Relaxed crystal structures

Zn(OH)2 (Cmc21), relaxed in r2SCAN+rVV10:
{"group": "Cmc2_1", "cell": {"a": 3.06, "b": 10.86, "c": 4.866}, "sites": [["Zn", "4a", 0, 0.1822, 0], ["O", "4a", 0.5, 0.0626, 0.0557], ["O", "4a", 0.5, 0.3059, 0.0801], ["H", "4a", 0.5, 0.015, 0.8834], ["H", "4a", 0.5, 0.3919, 0.028]]}

Zn(OH)2 (Cmc21), relaxed in r2SCAN:
{"group": "Cmc2_1", "cell": {"a": 3.053, "b": 10.945, "c": 5.038}, "sites": [["Zn", "4a", 0, 0.1804, 0], ["O", "4a", 0.5, 0.0609, 0.0523], ["O", "4a", 0.5, 0.3015, 0.0972], ["H", "4a", 0.5, 0.0144, 0.886], ["H", "4a", 0.5, 0.3858, 0.0399]]}

Zn(OH)2·H2O (P21), relaxed in r2SCAN+rVV10:
{"group": "P2_1", "cell": {"a": 3.097, "b": 4.823, "c": 8.001, "beta": 95.42}, "sites": [["Zn", "2a", 0.7157, 0, 0.4095], ["O", "2a", 0.1643, 0.0465, 0.2439], ["O", "2a", 0.2621, 0.0745, 0.5753], ["O", "2a", 0.3336, 0.5308, 0.1015], ["H", "2a", 0.1797, 0.8706, 0.1838], ["H", "2a", 0.3065, 0.0307, 0.6945], ["H", "2a", 0.2263, 0.3471, 0.1349], ["H", "2a", 0.2908, 0.5396, 0.9802]]}

Zn(OH)2·H2O (Pc), relaxed in r2SCAN+rVV10:
{"group": "Pn", "cell": {"a": 3.073, "b": 7.836, "c": 5.076, "beta": 89.11}, "sites": [["Zn", "2a", 0.616, 0.4045, 0], ["O", "2a", 0.1063, 0.2317, 0.0291], ["O", "2a", 0.6152, 0.4337, 0.6021], ["O", "2a", 0.277, 0.1141, 0.5163], ["H", "2a", 0.1406, 0.1849, 0.8515], ["H", "2a", 0.5851, 0.3146, 0.5474], ["H", "2a", 0.203, 0.137, 0.3311], ["H", "2a", 0.3978, 0.9994, 0.5233]]}

Zn(OH)2 (Cm), relaxed in r2SCAN+rVV10:
{"group": "Im", "cell": {"a": 5.268, "b": 9.561, "c": 3.084, "beta": 91.41}, "sites": [["Zn", "4b", 0, 0.1498, 0], ["O", "2a", 0.8767, 0, 0.5235], ["O", "2a", 0.3089, 0, 0.0553], ["O", "4b", 0.135, 0.2685, 0.5038], ["H", "2a", 0.6936, 0, 0.5152], ["H", "2a", 0.3213, 0, 0.3696], ["H", "4b", 0.0236, 0.351, 0.5045]]}

Zn(OH)2·H2O (Pc), relaxed in r2SCAN:
{"group": "Pn", "cell": {"a": 3.068, "b": 7.697, "c": 5.4, "beta": 88.9}, "sites": [["Zn", "2a", 0.616, 0.386, 0], ["O", "2a", 0.1065, 0.208, -0.015], ["O", "2a", 0.617, 0.4623, 0.6408], ["O", "2a", 0.3491, 0.1386, 0.4762], ["H", "2a", 0.1393, 0.1776, 0.8105], ["H", "2a", 0.5925, 0.3488, 0.561], ["H", "2a", 0.2205, 0.1426, 0.3126], ["H", "2a", 0.4613, 0.0197, 0.4931]]}
